Relaxed structures from a DFT study of these cases:
- an O vacancy with added 2 H near the interface of amorphous HfO2 on amorphous InGaZnO4
- an O vacancy near the interface of amorphous HfO2 on amorphous InGaZnO4

They can include metastable forms and reference structures, such as a clean host or a free molecule. Learned potentials proposed many of the starting structures, and made any amorphous part.

A periodic cell (Ga20H2Hf40In20O159Zn20, charge +4), relaxed in r2SCAN:
261
Lattice="11 0 0 0 11 0 0 0 26.3517" pbc="T T T"
O 7.873 1.027 0.067
O 6.076 8.39 0.122
In 1.747 9.31 0.251
O 4.4 5.717 0.448
O 5.222 0.06 0.465
Ga 0.881 4.377 0.728
O 3.46 8.268 0.705
O 10.348 5.592 0.796
In 9.485 2.176 0.897
Zn 5.269 2.006 0.989
O 0.23 7.953 1.134
O 7.662 9.772 1.547
Zn 7.002 7.534 1.629
O 7.224 5.465 1.655
In 1.92 1.056 1.909
In 9.722 9.541 1.871
In 4.859 9.57 1.853
O 0.768 10.303 1.869
O 0.891 2.919 2.039
O 1.85 5.441 1.973
Zn 7.29 0.584 2.089
O 3.701 2.162 2.18
Ga 9.04 5.535 2.193
In 3.686 6.593 2.245
O 8.806 7.464 2.341
O 6.666 2.424 2.356
Ga 0.708 6.834 2.533
O 9.271 3.696 2.62
O 9.254 0.912 2.684
Zn 2.88 3.773 2.829
Zn 6.212 4.222 2.765
O 5.393 7.758 2.829
O 3.241 10.488 2.849
O 2.039 7.862 3.22
O 4.532 4.793 3.383
O 5.885 10.873 3.425
O 10.488 5.956 3.636
Ga 1.645 9.67 3.564
Zn 4.298 1.006 3.694
Zn 8.18 2.502 3.825
In 0.12 3.878 3.801
O 10.364 9.302 3.946
O 1.26 0.673 4.093
In 9.14 7.604 4.532
In 10.226 0.4 4.573
O 2.006 4.054 4.609
O 7.667 5.986 4.615
In 5.848 7.166 4.802
O 3.764 6.689 4.912
Ga 6.88 10.368 4.854
O 6.875 3.221 5.112
O 7.325 8.645 5.053
O 10.213 2.635 5.175
O 8.237 0.601 5.308
O 3.82 1.863 5.383
In 3.831 4.587 5.434
O 2.127 9.501 5.412
Ga 3.011 7.987 5.907
In 2.095 0.685 6.047
Ga 7.296 4.787 5.963
Zn 5.556 2.091 6.07
O 6.003 0.057 6.348
O 5.623 5.484 6.42
O 9.926 7.559 6.504
O 0.011 10.766 6.484
O 4.722 8.421 6.676
Zn 0.432 8.832 6.677
Ga 10.676 3.052 6.899
Ga 7.849 0.967 7.113
O 1.834 7.409 7.197
O 0.117 4.774 7.332
O 8.412 4.875 7.433
Zn 1.852 5.554 7.42
Ga 4.861 10.1 7.412
O 3.295 4.311 7.525
O 1.089 1.97 7.594
Ga 9.81 6.094 7.555
O 3.173 10.768 7.696
O 6.546 2.183 7.76
O 9.281 2.159 7.767
Zn 5.283 6.895 7.774
O 8.499 10.716 8.341
In 10.572 0.441 8.405
O 6.983 7.232 8.631
O 0.697 9.545 8.821
In 7.896 3.406 8.969
Ga 4.464 4.383 9.006
O 5.689 10.324 9.034
Zn 2.225 2.284 9.086
In 7.497 9.107 9.118
O 4.177 6.267 9.29
O 10.254 6.68 9.314
Ga 2.465 10.015 9.253
Zn 5.637 1.281 9.374
O 4.112 2.63 9.563
O 6.201 4.514 9.68
Ga 10.899 8.347 9.973
O 3.66 8.846 10.051
O 2.306 0.519 10.26
O 7.356 1.799 10.316
O 10.362 1.092 10.362
O 9.173 3.949 10.539
In 6.466 6.455 10.52
O 9.292 9.145 10.508
Ga 3.091 7.127 10.584
Ga 9.665 5.687 10.771
In 8.606 0.281 10.961
O 1.699 2.869 10.977
O 1.325 7.748 11.007
O 6.613 8.823 11.08
Ga 4.993 9.787 11.135
O 5.205 0.631 11.384
O 3.021 5.411 11.439
Zn 0.835 0.73 11.571
In 3.517 1.829 11.589
O 8.271 6.519 11.555
Ga 1.56 4.428 11.835
Zn 6.353 2.42 11.865
O 10.934 5.195 12.038
O 5.228 6.56 12.165
In 9.557 3.09 12.425
In 8.446 8.459 12.445
O 0.496 10.03 12.474
O 4.793 3.306 12.586
Ga 4.37 5.089 12.744
O 4.161 9.245 12.717
Ga 1.038 8.355 12.903
O 8.451 10.624 12.907
O 7.776 2.207 13.104
O 10.928 1.717 13.206
O 2.727 0.957 13.318
O 10.283 7.657 13.324
O 1.811 6.754 13.504
Zn 5.43 8.007 13.473
O 1.674 3.969 13.711
Zn 10.393 10.731 13.832
O 9.677 4.273 14.131
Hf 10.917 5.899 14.096
O 7.199 8.35 14.055
Zn 3.276 10.233 14.093
H 2.404 4.447 14.174
H 5.196 2.514 14.33
Hf 7.683 0.815 14.622
Hf 1.535 1.951 14.579
O 3.913 5.283 14.584
O 6.947 5.189 14.8
O 1.781 8.907 14.788
O 5.652 2.49 15.205
Zn 7.782 7.084 15.271
Hf 2.757 7.169 15.324
O 4.675 7.814 15.309
O 9.261 10.918 15.386
O 0.823 0.315 15.589
O 9.537 6.249 15.679
O 6.289 10.945 15.747
O 8.518 2.311 15.795
O 3.1 2.356 15.814
Hf 8.54 4.345 15.829
Hf 5.319 4.457 15.804
O 1.179 5.815 15.774
O 3.814 10.393 15.959
O 0.532 2.81 16.223
Hf 5.537 9.171 16.594
Hf 4.61 1.102 16.716
Hf 10.153 1.316 16.673
Hf 1.135 9.636 16.811
O 7.354 8.136 16.929
O 6.847 4.94 17.212
O 2.394 7.979 17.16
O 10.621 8.182 17.174
Hf 10.961 6.18 17.361
Hf 2.127 3.304 17.503
O 4.233 4.22 17.466
O 9.772 4.502 17.468
O 10.449 10.638 17.815
O 5.965 1.73 18.042
O 4.972 7.672 17.996
Hf 8.942 8.905 18.195
O 3.44 1.948 18.3
O 5.004 10.268 18.291
O 2.159 10.376 18.311
O 9.397 1.964 18.407
O 1.568 5.095 18.367
Hf 6.507 6.488 18.451
O 7.903 10.534 18.632
O 1.026 2.356 18.883
Hf 3.406 8.663 19.05
Hf 5.135 3.267 19.247
O 8.147 7.283 19.245
Hf 10.155 3.668 19.361
O 10.525 6.121 19.361
O 5.626 5.333 19.736
Hf 6.34 0.405 19.819
Hf 9.649 0.423 19.76
Hf 2.515 0.857 19.815
O 1.61 7.898 19.753
O 9.919 9.183 19.957
O 6.794 2.57 20.245
O 8.6 4.652 20.226
Hf 1.358 5.902 20.341
O 4.563 1.36 20.422
O 0.536 0.217 20.648
O 4.213 7.649 20.641
O 3.058 10.021 20.611
O 3.999 3.852 20.805
O 9.741 2.245 20.853
O 0.449 4.161 20.899
O 8.087 0.274 21.03
Hf 9.226 6.496 20.961
Hf 0.674 9.179 21.148
O 6.003 9.918 21.384
O 2.279 1.994 21.512
Hf 4.606 5.747 21.641
O 0.097 7.041 21.725
Hf 7.663 3.573 21.775
O 7.997 7.779 21.886
Hf 0.411 2.289 22.008
O 2.508 5.983 21.973
O 6.515 5.223 22.195
Hf 4.197 9.234 22.265
Hf 4.153 2.37 22.38
Hf 7.899 9.753 22.408
O 2.075 8.719 22.586
O 10.094 9.566 22.582
O 8.921 5.38 22.719
O 4.066 0.232 22.851
O 6.215 2.493 22.896
O 5.091 7.374 23.067
O 4.157 4.321 23.23
O 8.786 2.833 23.334
O 0.61 0.823 23.511
Hf 7.211 6.698 23.535
Hf 1.544 6.984 23.476
O 0.473 3.424 23.629
O 8.51 0.067 24.032
O 7.202 8.749 24.088
O 3.301 2.128 24.342
Hf 9.71 4.395 24.418
Hf 10.391 10.428 24.434
O 0.084 6.032 24.544
O 3.969 9.251 24.509
O 6.127 0.313 24.558
Hf 7.32 1.988 24.591
O 2.954 6.358 24.712
Hf 4.139 0.229 24.881
O 5.892 5.836 24.879
O 0.623 8.628 24.899
Hf 1.231 2.043 25.078
O 8.536 6.314 25.114
Hf 4.006 4.351 25.209
Hf 4.592 7.422 25.353
O 5.589 3.083 25.747
O 8.254 3.589 25.674
Hf 10.166 7.272 25.848
Hf 7.26 10.017 25.794
O 9.286 9.213 25.902
O 10.793 0.776 25.974
O 10.759 3.304 25.983
O 2.269 3.704 26.039
O 2.394 0.379 26.13
Zn 6.84 4.813 26.235

A periodic cell (Ga20H2Hf40In20O159Zn20, charge +4), relaxed in r2SCAN:
261
Lattice="11 0 0 0 11 0 0 0 26.3517" pbc="T T T"
O 7.881 1.006 0.07
O 6.037 8.362 0.131
In 1.701 9.281 0.281
O 4.363 5.668 0.43
O 5.175 0.066 0.492
Ga 0.831 4.313 0.748
O 3.426 8.238 0.678
O 10.308 5.538 0.807
In 9.517 2.115 0.93
Zn 5.187 2.008 1.025
O 0.192 7.902 1.159
Zn 6.935 7.462 1.625
O 7.619 9.756 1.551
O 7.16 5.409 1.679
In 4.832 9.549 1.849
In 1.866 1.032 1.934
In 9.679 9.508 1.897
O 0.73 10.263 1.904
O 0.739 2.833 2.029
O 1.8 5.359 2.025
Zn 7.229 0.572 2.072
O 3.628 2.169 2.246
Ga 8.986 5.485 2.199
In 3.615 6.573 2.174
O 6.598 2.415 2.349
O 8.747 7.425 2.327
Ga 0.664 6.79 2.567
O 9.216 0.866 2.703
O 9.217 3.656 2.654
O 5.305 7.721 2.816
Zn 6.164 4.201 2.9
O 3.203 10.455 2.852
Zn 2.922 3.788 2.963
O 2.015 7.826 3.209
O 5.831 10.858 3.443
O 4.502 4.904 3.525
O 10.429 5.917 3.649
Ga 1.647 9.631 3.611
Zn 4.217 0.951 3.742
Zn 8.128 2.417 3.805
In 0.078 3.839 3.827
O 10.276 9.271 3.987
O 1.221 0.598 4.147
In 9.026 7.584 4.511
In 10.181 0.366 4.63
O 7.565 5.965 4.559
O 1.972 4.017 4.674
In 5.708 7.108 4.77
Ga 6.807 10.345 4.887
O 6.79 3.22 5.027
O 7.193 8.601 5.05
O 10.216 2.596 5.232
O 3.636 6.747 5.161
O 8.164 0.619 5.284
O 3.721 1.787 5.433
O 2.069 9.469 5.493
In 3.679 4.682 5.64
Ga 7.227 4.762 5.9
Zn 5.47 2.107 6.017
In 2.005 0.64 6.151
Ga 2.977 8.051 6.213
O 5.966 0.079 6.388
O 5.587 5.466 6.446
O 9.859 7.548 6.456
Zn 0.306 8.857 6.63
O 10.933 10.774 6.592
O 4.703 8.48 6.859
Ga 10.649 3.026 6.964
Ga 7.769 0.984 7.102
O 0.047 4.782 7.332
O 8.316 4.925 7.385
O 1.698 7.529 7.439
Ga 9.745 6.112 7.532
Ga 4.884 10.157 7.56
O 1.009 1.924 7.707
O 6.478 2.276 7.686
Zn 1.719 5.661 7.679
O 9.198 2.187 7.823
O 3.181 4.444 7.806
Zn 5.495 6.921 7.762
O 3.18 10.844 7.825
O 8.46 10.651 8.194
In 10.375 0.473 8.584
O 7.129 7.234 8.755
In 7.769 3.55 8.906
O 0.672 9.778 9.084
O 5.783 10.467 9.132
Zn 2.146 2.292 9.198
In 7.609 9.142 9.249
Zn 5.547 1.437 9.305
O 4.376 6.494 9.318
O 10.284 6.708 9.265
Ga 4.226 4.561 9.431
Ga 2.473 10.139 9.405
O 4.004 2.667 9.771
Ga 10.995 8.337 10.024
O 6.098 4.579 10.075
O 3.725 8.986 10.097
O 7.073 2.152 10.285
O 2.381 0.623 10.507
O 9.103 4.048 10.455
In 6.261 6.627 10.614
O 9.331 8.905 10.591
O 9.855 0.964 10.65
O 0.88 2.853 10.666
Ga 9.703 5.72 10.7
Ga 3.264 7.215 10.702
O 2.976 5.157 10.906
O 1.497 7.858 11.019
O 6.586 8.739 11.145
Ga 5.017 9.793 11.223
In 7.83 0.595 11.351
Zn 0.68 0.632 11.483
Ga 1.455 4.325 11.453
O 5.515 0.533 11.573
O 8.217 6.389 11.672
In 3.839 1.749 11.754
Zn 6.553 3.36 11.838
O 0.133 5.519 11.796
In 9.845 2.83 12.005
O 4.643 6.686 12.077
H 8.042 5.919 12.514
O 0.51 10.032 12.538
In 8.665 8.54 12.56
O 4.767 3.533 12.659
O 7.933 2.188 12.842
O 4.181 9.346 12.823
Ga 3.72 5.159 12.888
Ga 1.255 8.422 12.904
O 8.139 10.512 13.062
O 0.127 1.669 13.186
O 2.006 4.076 13.267
O 10.508 7.653 13.29
O 2.159 6.791 13.416
O 2.972 1.075 13.488
Zn 5.445 8.031 13.486
O 10.031 4.224 13.762
O 7.284 7.703 13.82
Hf 0.23 5.88 13.91
H 5.3 2.506 14.02
Zn 10.793 10.83 14.078
O 7.241 4.605 14.186
Zn 3.419 10.322 14.296
Hf 1.675 2.309 14.387
Hf 7.751 0.881 14.601
O 4.177 5.576 14.706
O 1.876 8.948 14.799
O 5.773 2.376 14.88
O 4.728 8.219 15.324
O 9.386 0.032 15.357
Hf 8.833 4.333 15.378
Hf 5.662 4.471 15.421
O 9.752 6.225 15.447
Hf 2.942 7.254 15.386
Zn 7.978 7.195 15.462
O 0.986 0.43 15.67
O 8.639 2.379 15.721
O 1.337 5.864 15.696
O 6.419 0.011 15.78
O 3.128 2.697 15.782
O 0.518 2.962 15.955
O 3.911 10.705 16.17
O 7.096 5.534 16.528
Hf 4.728 1.489 16.559
Hf 10.267 1.422 16.715
Hf 5.587 9.387 16.757
Hf 1.153 9.699 16.835
O 7.415 8.368 16.887
O 10.638 8.164 17.12
O 5.159 3.74 17.189
Hf 0.019 6.163 17.238
O 2.431 8.027 17.18
O 9.813 4.492 17.32
Hf 1.982 3.301 17.416
O 10.459 10.642 17.81
O 4.96 7.543 17.864
O 5.875 1.401 18.138
Hf 8.995 8.904 18.197
O 3.377 2.121 18.323
O 1.686 5.108 18.283
Hf 6.521 6.444 18.28
O 2.196 10.351 18.349
O 9.211 1.937 18.368
O 0.717 2.235 18.47
O 5.078 9.924 18.675
O 7.913 10.489 18.687
Hf 3.455 8.563 19.061
Hf 5.218 3.136 19.227
O 8.118 7.263 19.165
Hf 10.014 3.658 19.252
O 10.512 6.056 19.256
O 5.699 5.202 19.512
Hf 9.607 0.428 19.74
Hf 2.587 0.767 19.815
O 1.6 7.854 19.755
Hf 6.315 0.23 19.899
O 9.948 9.136 19.966
O 6.821 2.458 20.24
O 8.521 4.636 20.161
Hf 1.325 5.862 20.286
O 4.545 1.261 20.45
O 0.534 0.223 20.613
O 4.224 7.519 20.614
O 0.448 4.05 20.704
O 3.014 9.942 20.66
O 9.688 2.238 20.82
O 4.099 3.804 20.788
Hf 9.196 6.466 20.887
O 8.104 0.184 21.076
Hf 0.693 9.161 21.13
O 2.263 2.01 21.422
O 5.998 9.836 21.506
Hf 4.593 5.671 21.604
O 0.068 6.952 21.675
Hf 7.661 3.51 21.761
O 2.47 5.883 21.93
O 8 7.722 21.874
Hf 0.385 2.254 21.953
O 6.495 5.185 22.133
Hf 4.173 9.19 22.316
Hf 4.138 2.331 22.372
Hf 7.924 9.684 22.446
O 2.056 8.631 22.603
O 10.119 9.502 22.595
O 8.907 5.297 22.652
O 4.022 0.2 22.869
O 6.196 2.462 22.889
O 5.058 7.32 23.073
O 4.129 4.282 23.215
O 8.769 2.762 23.326
Hf 1.519 6.887 23.437
O 0.59 0.791 23.481
Hf 7.193 6.637 23.514
O 0.453 3.396 23.57
O 7.197 8.669 24.111
O 8.505 10.989 24.059
O 3.269 2.109 24.334
Hf 9.67 4.364 24.396
Hf 10.402 10.374 24.438
O 0.069 5.98 24.549
O 3.976 9.227 24.509
O 6.112 0.274 24.581
Hf 7.307 1.954 24.601
O 2.937 6.308 24.689
Hf 4.12 0.209 24.904
O 5.884 5.79 24.877
O 0.603 8.584 24.922
Hf 1.198 2.016 25.047
O 8.543 6.269 25.061
Hf 3.955 4.303 25.193
Hf 4.579 7.379 25.325
O 8.193 3.581 25.63
O 5.529 3.039 25.755
Hf 7.262 9.972 25.799
O 10.714 3.265 25.945
Hf 10.151 7.226 25.854
O 9.274 9.169 25.923
O 10.798 0.731 25.966
O 2.221 3.665 26.046
O 2.375 0.354 26.144
Zn 6.761 4.737 26.272

A periodic cell (Ga20H2Hf40In20O159Zn20, charge +2), relaxed in r2SCAN:
261
Lattice="11 0 0 0 11 0 0 0 26.3517" pbc="T T T"
O 7.813 1.046 0.039
O 6.008 8.405 0.122
In 1.677 9.308 0.245
O 5.129 0.101 0.446
O 4.356 5.697 0.443
Ga 0.825 4.353 0.707
O 3.393 8.259 0.675
In 9.461 2.184 0.871
O 10.303 5.59 0.86
Zn 5.189 2.038 1.007
O 0.168 7.95 1.16
O 7.59 9.795 1.536
Zn 6.953 7.569 1.639
O 7.136 5.477 1.767
In 4.791 9.603 1.812
In 1.84 1.051 1.914
In 9.665 9.598 1.903
O 0.726 10.288 1.861
O 0.734 2.869 1.98
O 1.782 5.397 1.977
Zn 7.231 0.626 2.057
O 3.614 2.172 2.197
Ga 8.974 5.545 2.22
In 3.615 6.596 2.196
O 6.609 2.473 2.303
O 8.736 7.488 2.399
Ga 0.642 6.807 2.543
O 9.251 0.855 2.611
O 9.194 3.691 2.644
O 5.295 7.804 2.792
O 3.178 10.459 2.846
Zn 2.89 3.788 2.897
Zn 6.129 4.241 2.975
O 1.999 7.814 3.232
O 5.807 10.94 3.402
O 4.412 4.917 3.481
Ga 1.598 9.637 3.615
Zn 4.168 0.976 3.729
O 10.4 5.957 3.659
Zn 8.094 2.506 3.815
In 0.064 3.879 3.769
O 10.356 9.343 3.966
O 1.249 0.647 4.096
In 10.207 0.465 4.596
O 1.941 4.041 4.593
In 9.098 7.666 4.582
In 5.777 7.453 4.766
Ga 6.845 10.556 4.844
O 6.708 3.446 4.896
O 7.45 6.191 4.851
O 7.333 8.844 4.943
O 8.168 0.864 5.186
O 10.265 2.68 5.218
O 3.82 6.798 5.18
O 3.731 1.837 5.414
O 2.11 9.476 5.474
In 3.576 4.767 5.596
Zn 5.48 2.229 5.983
Ga 7.174 4.815 6.047
In 2.039 0.682 6.128
Ga 3.031 8.069 6.208
O 5.976 0.217 6.345
O 10.008 7.574 6.473
O 0.027 10.875 6.489
O 4.82 8.6 6.69
Zn 0.414 8.913 6.758
Ga 10.763 3.15 6.932
O 5.526 5.212 6.869
Ga 7.839 1.121 7.091
O 8.472 4.911 7.346
O 6.611 2.477 7.517
O 0.211 4.848 7.469
O 1.885 7.564 7.514
Ga 4.883 10.274 7.487
Ga 9.853 6.133 7.56
O 1.124 2.036 7.668
O 3.127 4.501 7.677
Zn 5.666 7.134 7.656
O 9.354 2.226 7.76
O 3.145 10.793 7.81
O 8.582 10.632 7.869
Zn 1.768 5.823 8.345
In 10.464 0.492 8.463
O 7.324 7.468 8.532
Ga 4.826 4.599 8.654
Zn 2.395 2.941 8.777
O 0.604 9.624 8.779
In 7.949 3.476 8.929
O 5.76 10.468 9.06
O 4.671 6.465 9.193
In 7.636 9.399 9.19
O 10.398 6.687 9.329
Ga 2.374 9.992 9.339
Zn 5.618 1.498 9.497
O 4.239 2.893 9.461
O 6.395 4.617 9.741
O 7.485 1.611 9.808
Ga 10.89 8.383 9.971
O 3.719 8.921 10.037
O 2.324 5.844 10.321
O 9.353 3.967 10.36
In 6.623 6.654 10.386
O 1.999 0.314 10.54
O 10.164 0.996 10.515
O 9.323 9.183 10.498
Ga 3.562 7.154 10.563
O 1.769 3.14 10.762
Ga 9.793 5.691 10.809
H 4.239 3.879 11.023
O 6.632 8.84 11.05
Ga 5.057 9.899 11.046
O 1.258 8.351 11.173
O 5.052 0.74 11.273
In 10.79 2.861 11.365
In 8.178 0.957 11.532
In 3.266 1.718 11.479
O 8.357 6.5 11.539
Zn 0.477 10.954 11.648
Ga 2.037 4.825 11.858
O 0.088 5.027 11.949
O 4.942 6.667 11.916
O 3.967 3.996 11.967
In 8.712 8.578 12.44
O 4.407 9.388 12.726
Ga 5.37 5.04 12.772
O 10.718 9.729 12.907
O 10.877 1.563 13.019
O 7.565 2.297 12.999
Ga 0.915 8.215 12.986
Zn 7.702 4.227 13.097
O 8.05 10.701 13.143
O 2.051 6.464 13.247
O 2.691 0.992 13.351
O 10.402 7.22 13.439
Zn 5.666 8.14 13.376
O 1.591 3.868 13.543
O 7.453 7.885 13.868
Zn 9.936 0.029 14.046
Zn 3.415 10.287 14.02
O 9.326 4.515 14.074
Hf 0.112 5.475 14.077
Hf 1.368 2.059 14.39
H 3.463 4.47 14.411
O 4.202 5.1 14.572
O 1.904 8.7 14.564
Hf 7.168 1.159 14.68
O 5.289 2.199 15.071
Hf 2.965 6.999 15.092
O 4.764 7.909 15.205
Zn 8.332 7.075 15.309
O 0.675 0.237 15.527
O 8.875 0.587 15.573
O 7.609 2.973 15.644
Hf 5.883 4.089 15.642
O 10.878 2.831 15.724
O 5.961 10.805 15.705
O 1.524 5.614 15.754
O 2.717 2.495 15.906
O 7.146 5.603 15.999
O 9.989 6.091 15.957
O 3.345 10.498 15.951
Hf 9.156 4.222 16.219
Hf 4.365 1.148 16.552
Hf 1.432 9.618 16.573
O 7.638 8.369 16.707
Hf 5.755 8.989 16.663
Hf 10.316 1.161 16.851
O 2.441 7.755 17.002
O 10.816 8.281 17.096
O 5.247 4.211 17.43
Hf 1.757 3.37 17.472
Hf 0.579 6.425 17.455
O 10.854 4.305 17.593
O 5.156 7.372 17.887
O 5.697 1.425 18.021
O 8.27 4.567 17.997
O 10.338 10.539 17.99
Hf 6.67 5.993 18.231
Hf 9.039 8.809 18.18
O 2.225 10.233 18.249
O 0.878 1.811 18.321
O 9.219 2.036 18.295
O 3.312 2.272 18.355
O 5.025 9.873 18.427
O 2.085 5.175 18.513
O 7.884 10.389 18.712
Hf 3.526 8.433 18.987
O 8.05 7.185 19.084
Hf 5.091 3.127 19.225
Hf 9.761 3.852 19.315
O 10.533 6.057 19.288
O 1.589 7.736 19.581
Hf 9.48 0.493 19.724
Hf 2.439 0.757 19.679
Hf 6.203 0.193 19.778
O 5.769 5.161 19.765
O 9.905 8.743 20.038
O 6.747 2.408 20.157
O 4.441 1.208 20.366
Hf 1.354 5.75 20.376
O 0.385 0.146 20.557
O 0.452 3.967 20.623
O 8.554 4.807 20.56
O 4.186 7.524 20.619
O 2.91 9.874 20.555
O 9.576 2.28 20.794
O 4.027 3.78 20.827
Hf 9.205 6.737 20.899
O 7.993 0.214 21.04
Hf 0.718 9.079 21.022
O 2.162 1.927 21.351
O 5.89 9.866 21.405
Hf 4.615 5.658 21.639
Hf 7.468 3.477 21.719
O 0.136 6.981 21.718
O 7.798 7.808 21.828
Hf 0.301 2.245 21.898
O 2.491 5.904 22.001
Hf 4.029 2.285 22.335
O 6.47 5.145 22.314
Hf 4.105 9.18 22.257
Hf 7.826 9.747 22.432
O 2.01 8.662 22.569
O 10.003 9.516 22.559
O 3.949 0.172 22.823
O 6.065 2.385 22.844
O 8.944 5.694 22.87
O 5.017 7.35 23.07
O 4.091 4.261 23.232
O 8.596 2.923 23.302
O 0.524 0.812 23.437
O 0.333 3.41 23.504
Hf 1.482 6.939 23.475
Hf 7.21 6.69 23.551
O 8.457 0.056 24.034
O 7.181 8.721 24.124
O 3.171 2.069 24.269
Hf 9.61 4.44 24.379
Hf 10.338 10.397 24.38
O 6.06 0.283 24.541
O 3.903 9.234 24.495
Hf 7.177 2.025 24.615
O 0.053 6.01 24.616
O 2.912 6.332 24.713
Hf 4.059 0.212 24.864
O 5.855 5.83 24.894
O 0.571 8.609 24.89
Hf 1.136 2.045 25.005
Hf 3.956 4.349 25.198
O 8.444 6.319 25.275
Hf 4.549 7.414 25.326
O 5.499 3.018 25.687
O 8.171 3.609 25.675
Hf 7.23 10.023 25.787
O 10.732 0.792 25.912
O 10.694 3.34 25.914
Hf 10.115 7.271 25.887
O 9.254 9.228 25.916
O 2.21 3.679 25.997
O 2.322 0.374 26.107
Zn 6.845 4.909 26.295
